Relaxed structures: Fm-3m Ag(111) on I-42m Cu2ZnGeS4(103)

14 cells of Ag(111) on 2 of Cu2ZnGeS4(103), with [11-2] along [3-1-1]; the film is strained by +1.4% and −2.4% in the plane and +0.5% along its normal. The learned potential PET-MAD placed the film on the substrate, for up to three pairs of terminations. DFT then relaxed up to 6 Å on each side of the interface, with the rest of the substrate held and the rest of the film rigid, and the same atoms of each slab alone.

The interface (Ag70Cu32Ge16S64Zn16), relaxed in r2SCAN+rVV10:
198
Lattice="2.6312 9.5023 0 -10.5246 0 0 0 0 48" pbc="T T F"
S -6.871 4.851 7.011
S -1.609 4.851 7.011
S -6.755 1.146 7.412
S -1.493 1.146 7.412
Cu -5.37 6.227 7.559
Cu -0.107 6.227 7.559
Zn -5.695 3.009 7.893
Zn -0.432 3.009 7.893
S -3.807 7.2 8.581
S 1.455 7.2 8.581
Cu -2.921 9.333 8.599
Cu 2.341 9.333 8.599
Ge -7.962 5.247 8.931
Ge -2.699 5.247 8.931
S -9.154 3.37 9.319
S -3.892 3.37 9.319
Cu -7.646 1.551 9.446
Cu -2.384 1.551 9.446
S -6.556 9.354 10.064
S -1.294 9.354 10.064
Zn -5.301 7.426 10.411
Zn -0.038 7.426 10.411
S -6.623 5.521 10.742
S -1.361 5.521 10.742
Cu -5.257 3.727 11.104
Cu 0.005 3.727 11.104
S -6.556 1.894 11.443
S -1.294 1.894 11.443
Ge -5.26 0.103 11.859
Ge 0.002 0.103 11.859
S -3.907 7.786 12.262
S 1.355 7.786 12.262
Cu -7.894 5.937 12.587
Cu -2.631 5.937 12.587
S -9.249 4.153 12.956
S -3.986 4.153 12.956
Zn -7.894 2.278 13.32
Zn -2.631 2.278 13.32
S -9.249 0.404 13.683
S -3.986 0.404 13.683
Cu -5.262 8.122 14.052
Cu 0 8.122 14.052
S -6.538 6.273 14.377
S -1.276 6.273 14.377
Ge -5.262 4.464 14.784
Ge 0 4.464 14.784
S -6.538 2.655 15.192
S -1.276 2.655 15.192
Cu -5.262 0.806 15.517
Cu 0 0.806 15.517
S -3.986 8.524 15.886
S 1.276 8.524 15.886
Zn -7.893 6.65 16.249
Zn -2.631 6.65 16.249
S -3.986 4.775 16.613
S 1.276 4.775 16.613
Cu -7.894 2.991 16.982
Cu -2.631 2.991 16.982
S -9.17 1.142 17.307
S -3.907 1.142 17.307
Ge -5.262 8.835 17.714
Ge 0 8.835 17.714
S -6.538 7.026 18.121
S -1.276 7.026 18.121
Cu -5.262 5.177 18.447
Cu 0 5.177 18.447
S -6.617 3.394 18.816
S -1.355 3.394 18.816
Zn -5.262 1.519 19.179
Zn 0 1.519 19.179
S -3.986 9.146 19.542
S 1.276 9.146 19.542
Cu -7.894 7.363 19.911
Cu -2.631 7.363 19.911
S -3.907 5.514 20.237
S 1.355 5.514 20.237
Ge -7.894 3.705 20.644
Ge -2.631 3.705 20.644
S -9.17 1.895 21.051
S -3.907 1.895 21.051
Cu -7.894 0.046 21.376
Cu -2.631 0.046 21.376
S -6.617 7.765 21.745
S -1.355 7.765 21.745
Zn -5.262 5.89 22.109
Zn 0 5.89 22.109
S -6.617 4.016 22.472
S -1.355 4.016 22.472
Cu -5.262 2.232 22.841
Cu 0 2.232 22.841
S -6.538 0.383 23.166
S -1.276 0.383 23.166
Ge -7.894 8.076 23.573
Ge -2.631 8.076 23.573
S -3.907 6.267 23.981
S 1.355 6.267 23.981
Cu -7.933 4.39 24.276
Cu -2.671 4.385 24.283
S -9.258 2.605 24.695
S -4.004 2.601 24.721
Zn -7.854 0.766 25.074
Zn -2.601 0.758 25.065
S -6.608 8.408 25.398
S -1.365 8.407 25.398
Cu -5.317 6.594 25.727
Cu -0.083 6.583 25.713
S -6.527 4.713 26.028
S -1.292 4.709 26.056
Ge 0.004 2.932 26.544
Ge -5.264 2.932 26.579
S -6.565 1.141 27.02
S -1.267 1.122 26.978
Cu -7.824 8.794 27.291
Cu -2.622 8.794 27.261
S 1.306 7.017 27.423
S -3.957 6.977 27.466
Zn -8.008 5.076 27.763
Zn -2.695 5.082 27.887
S -9.336 3.297 28.414
Cu -2.883 1.424 28.511
S -4.094 3.297 28.486
Cu -8.113 1.446 28.691
S -1.251 9.038 29.036
S -6.51 9.054 29.111
Ge -5.057 7.282 29.433
Ge 0.285 7.368 29.416
S -1.186 5.474 29.608
S -6.694 5.589 29.588
Ag -6.999 0.735 31.427
Ag -9.82 1.371 31.42
Ag -2.116 2.016 31.45
Ag -4.908 2.715 31.395
Ag -4.228 0.027 31.517
Ag -7.735 3.377 31.475
Ag -0.011 4.039 31.468
Ag -8.489 6.144 31.479
Ag 1.266 8.835 31.549
Ag -2.836 4.744 31.567
Ag -3.624 7.499 31.585
Ag -6.481 8.199 31.706
Ag -5.584 5.368 31.795
Ag -0.813 6.817 31.827
Ag -5.431 1.12 33.831
Ag -8.259 1.792 33.849
Ag -0.54 2.468 33.827
Ag -3.38 3.141 33.835
Ag -8.993 4.513 33.824
Ag -2.617 0.439 33.879
Ag -6.192 3.791 33.944
Ag -6.928 6.547 33.943
Ag 0.84 7.232 33.944
Ag -2.056 7.937 33.95
Ag -4.845 8.605 33.922
Ag -7.692 9.291 33.921
Ag -1.27 5.152 33.963
Ag -4.049 5.876 33.958
Ag -8.708 0.194 36.251
Ag -1.002 0.873 36.251
Ag -3.821 1.552 36.251
Ag -6.641 2.23 36.251
Ag -9.46 2.909 36.251
Ag -1.754 3.588 36.251
Ag -4.573 4.266 36.251
Ag -7.392 4.945 36.251
Ag 0.313 5.624 36.251
Ag -2.506 6.303 36.251
Ag -5.325 6.981 36.251
Ag -8.144 7.66 36.251
Ag -0.439 8.339 36.251
Ag -3.258 9.018 36.251
Ag -7.122 0.638 38.604
Ag -9.941 1.316 38.604
Ag -2.235 1.995 38.604
Ag -5.054 2.674 38.604
Ag -7.873 3.353 38.604
Ag -0.168 4.031 38.604
Ag -2.987 4.71 38.604
Ag -5.806 5.389 38.604
Ag -8.625 6.067 38.604
Ag -0.92 6.746 38.604
Ag -3.739 7.425 38.604
Ag -6.558 8.104 38.604
Ag 1.148 8.783 38.604
Ag -1.671 9.461 38.604
Ag -2.708 0.401 40.98
Ag -5.527 1.079 40.98
Ag -8.346 1.758 40.98
Ag -0.641 2.437 40.98
Ag -3.46 3.116 40.98
Ag -6.279 3.794 40.98
Ag -9.098 4.473 40.98
Ag -1.393 5.152 40.98
Ag -4.212 5.83 40.98
Ag -7.031 6.509 40.98
Ag 0.675 7.188 40.98
Ag -2.144 7.867 40.98
Ag -4.963 8.546 40.98
Ag -7.783 9.224 40.98

The strained slab of Fm-3m Ag(111) alone (Ag70), relaxed in r2SCAN+rVV10:
70
Lattice="2.6312 9.5023 0 -10.5246 0 0 0 0 23.04" pbc="T T F"
Ag -4.192 0.011 6.833
Ag -7.012 0.689 6.833
Ag -9.831 1.368 6.833
Ag -2.125 2.047 6.833
Ag -4.944 2.725 6.833
Ag -7.763 3.404 6.833
Ag -0.058 4.083 6.833
Ag -2.877 4.762 6.833
Ag -5.696 5.441 6.833
Ag -8.515 6.119 6.833
Ag -0.81 6.798 6.833
Ag -3.629 7.476 6.833
Ag -6.448 8.155 6.833
Ag 1.258 8.834 6.833
Ag -2.603 0.441 9.178
Ag -5.422 1.12 9.178
Ag -8.242 1.798 9.178
Ag -0.536 2.477 9.177
Ag -3.355 3.156 9.177
Ag -6.174 3.834 9.177
Ag -8.993 4.513 9.177
Ag -1.288 5.192 9.177
Ag -4.107 5.871 9.177
Ag -6.926 6.549 9.177
Ag 0.779 7.228 9.177
Ag -2.04 7.907 9.177
Ag -4.859 8.585 9.177
Ag -7.678 9.264 9.178
Ag -8.72 0.204 11.52
Ag -1.014 0.883 11.52
Ag -3.834 1.562 11.52
Ag -6.653 2.24 11.52
Ag -9.472 2.919 11.52
Ag -1.766 3.598 11.52
Ag -4.585 4.276 11.52
Ag -7.404 4.955 11.52
Ag 0.301 5.634 11.52
Ag -2.518 6.313 11.52
Ag -5.337 6.991 11.52
Ag -8.156 7.67 11.52
Ag -0.451 8.349 11.52
Ag -3.27 9.028 11.52
Ag -7.134 0.648 13.874
Ag -9.953 1.326 13.874
Ag -2.247 2.005 13.874
Ag -5.066 2.684 13.874
Ag -7.886 3.362 13.874
Ag -0.18 4.041 13.874
Ag -2.999 4.72 13.874
Ag -5.818 5.399 13.874
Ag -8.637 6.077 13.874
Ag -0.932 6.756 13.874
Ag -3.751 7.435 13.874
Ag -6.57 8.114 13.874
Ag 1.136 8.792 13.874
Ag -1.684 9.471 13.874
Ag -2.72 0.411 16.249
Ag -5.539 1.089 16.249
Ag -8.358 1.768 16.249
Ag -0.653 2.447 16.249
Ag -3.472 3.126 16.249
Ag -6.291 3.804 16.249
Ag -9.11 4.483 16.249
Ag -1.405 5.162 16.249
Ag -4.224 5.84 16.249
Ag -7.043 6.519 16.249
Ag 0.663 7.198 16.249
Ag -2.156 7.877 16.249
Ag -4.976 8.555 16.249
Ag -7.795 9.234 16.249

The interface (Ag70Cu32Ge16S64Zn16), relaxed in r2SCAN+rVV10:
198
Lattice="2.6312 9.5023 0 -10.5246 0 0 0 0 48" pbc="T T F"
S -3.944 7.01 6.903
S 1.319 7.01 6.903
S -9.132 3.361 7.412
S -3.87 3.361 7.412
Ge -8.339 5.314 7.828
Ge -3.077 5.314 7.828
S -6.737 9.33 8.312
S -1.474 9.33 8.312
Cu -8.214 1.719 8.542
Cu -2.952 1.719 8.542
Zn -5.334 7.542 8.683
Zn -0.071 7.542 8.683
S -6.558 5.508 9.112
S -1.296 5.508 9.112
Cu -5.057 3.74 9.33
Cu 0.205 3.74 9.33
S -6.466 1.957 9.841
S -1.204 1.957 9.841
Ge -5.26 0.08 10.18
Ge 0.003 0.08 10.18
S -3.933 7.798 10.6
S 1.329 7.798 10.6
Cu -7.893 5.965 10.92
Cu -2.631 5.965 10.92
S -9.234 4.161 11.31
S -3.972 4.161 11.31
Zn -7.891 2.27 11.668
Zn -2.628 2.27 11.668
S -9.251 0.401 12.03
S -3.989 0.401 12.03
Cu -5.262 8.122 12.403
Cu 0 8.122 12.403
S -6.538 6.273 12.728
S -1.276 6.273 12.728
Ge -5.262 4.464 13.136
Ge 0 4.464 13.136
S -6.538 2.655 13.543
S -1.276 2.655 13.543
Cu -5.262 0.806 13.868
Cu 0 0.806 13.868
S -3.986 8.524 14.237
S 1.276 8.524 14.237
Zn -7.893 6.65 14.601
Zn -2.631 6.65 14.601
S -3.986 4.775 14.964
S 1.276 4.775 14.964
Cu -7.894 2.991 15.333
Cu -2.631 2.991 15.333
S -9.17 1.142 15.658
S -3.907 1.142 15.658
Ge -5.262 8.835 16.065
Ge 0 8.835 16.065
S -6.538 7.026 16.473
S -1.276 7.026 16.473
Cu -5.262 5.177 16.798
Cu 0 5.177 16.798
S -6.617 3.394 17.167
S -1.355 3.394 17.167
Zn -5.262 1.519 17.53
Zn 0 1.519 17.53
S -3.986 9.146 17.893
S 1.276 9.146 17.893
Cu -7.894 7.363 18.263
Cu -2.631 7.363 18.263
S -3.907 5.514 18.588
S 1.355 5.514 18.588
Ge -7.894 3.705 18.995
Ge -2.631 3.705 18.995
S -9.17 1.895 19.402
S -3.907 1.895 19.402
Cu -7.894 0.046 19.727
Cu -2.631 0.046 19.727
S -6.617 7.765 20.096
S -1.355 7.765 20.096
Zn -5.262 5.89 20.46
Zn 0 5.89 20.46
S -6.617 4.016 20.823
S -1.355 4.016 20.823
Cu -5.262 2.232 21.192
Cu 0 2.232 21.192
S -6.538 0.383 21.517
S -1.276 0.383 21.517
Ge -7.894 8.076 21.925
Ge -2.631 8.076 21.925
S -3.907 6.267 22.332
S 1.355 6.267 22.332
Cu -7.894 4.418 22.657
Cu -2.631 4.418 22.657
S -9.249 2.634 23.026
S -3.986 2.634 23.026
Zn -7.894 0.759 23.389
Zn -2.631 0.759 23.389
S -6.617 8.387 23.753
S -1.355 8.387 23.753
Cu -5.262 6.603 24.122
Cu 0 6.603 24.122
S -6.538 4.754 24.447
S -1.276 4.754 24.447
Ge -5.251 2.938 24.871
Ge 0.004 2.942 24.869
S -6.556 1.16 25.282
S -1.3 1.16 25.283
Cu -7.918 8.816 25.573
Cu -2.594 8.856 25.618
S -3.933 7.03 25.881
S 1.262 7.015 25.919
Zn -7.949 5.123 26.285
Zn -2.675 5.106 26.289
S -9.257 3.246 26.729
S -3.928 3.197 26.703
Cu -7.785 1.522 27.171
Cu -2.445 1.484 27.247
S -6.532 9.192 27.325
S -1.274 9.209 27.428
Ge -5.286 7.358 27.64
Ge -0.115 7.297 27.695
S -6.452 5.456 28.053
S -1.359 5.428 28.197
Cu -0.319 3.449 28.317
Cu -5.468 3.459 28.291
S -1.349 1.752 29.229
S -6.761 1.935 29.157
Zn -7.826 9.42 29.238
Zn -5.185 0.229 29.364
S 1.266 7.542 29.414
S -4.065 7.801 29.442
Cu -7.78 5.899 29.719
Cu -2.9 5.897 29.699
Ag -8.38 2.596 31.435
Ag -2.792 1.237 31.48
Ag -0.686 3.278 31.496
Ag -3.51 3.978 31.541
Ag -5.53 1.912 31.59
Ag -6.339 4.639 31.581
Ag -5.052 9.38 31.605
Ag 0.115 0.572 31.749
Ag -7.069 7.383 31.748
Ag -2.151 8.694 31.741
Ag 1.365 5.251 31.754
Ag -1.401 5.96 31.783
Ag -4.294 6.627 31.79
Ag 0.585 8.033 31.787
Ag -3.993 2.328 33.934
Ag -6.822 3.005 33.937
Ag -6.071 0.305 33.995
Ag -8.839 0.993 33.996
Ag -1.207 1.658 33.956
Ag 0.868 3.644 33.956
Ag -1.932 4.331 33.998
Ag -4.748 5.011 34.008
Ag -7.541 5.718 34.023
Ag -5.475 7.776 34.049
Ag -0.589 9.143 34.035
Ag 0.16 6.399 34.066
Ag -2.666 7.087 34.051
Ag 2.217 8.457 34.056
Ag -1.637 0.052 36.352
Ag -4.456 0.731 36.352
Ag -7.275 1.41 36.352
Ag 0.431 2.089 36.352
Ag -2.388 2.767 36.352
Ag -5.207 3.446 36.352
Ag -8.027 4.125 36.352
Ag -0.321 4.804 36.352
Ag -3.14 5.482 36.352
Ag -5.959 6.161 36.352
Ag 1.746 6.84 36.352
Ag -1.073 7.518 36.352
Ag -3.892 8.197 36.352
Ag -6.711 8.876 36.352
Ag -0.05 0.496 38.706
Ag -2.869 1.175 38.706
Ag -5.689 1.853 38.706
Ag -8.508 2.532 38.706
Ag -0.802 3.211 38.706
Ag -3.621 3.89 38.706
Ag -6.44 4.568 38.706
Ag 1.265 5.247 38.706
Ag -1.554 5.926 38.706
Ag -4.373 6.604 38.706
Ag -7.192 7.283 38.706
Ag 0.514 7.962 38.706
Ag -2.305 8.641 38.706
Ag -5.125 9.319 38.706
Ag -6.162 0.259 41.081
Ag -8.981 0.938 41.081
Ag -1.275 1.616 41.081
Ag -4.094 2.295 41.081
Ag -6.913 2.974 41.081
Ag 0.792 3.653 41.081
Ag -2.027 4.331 41.081
Ag -4.846 5.01 41.081
Ag -7.665 5.689 41.081
Ag 0.041 6.367 41.081
Ag -2.779 7.046 41.081
Ag -5.598 7.725 41.081
Ag 2.108 8.404 41.081
Ag -0.711 9.082 41.081
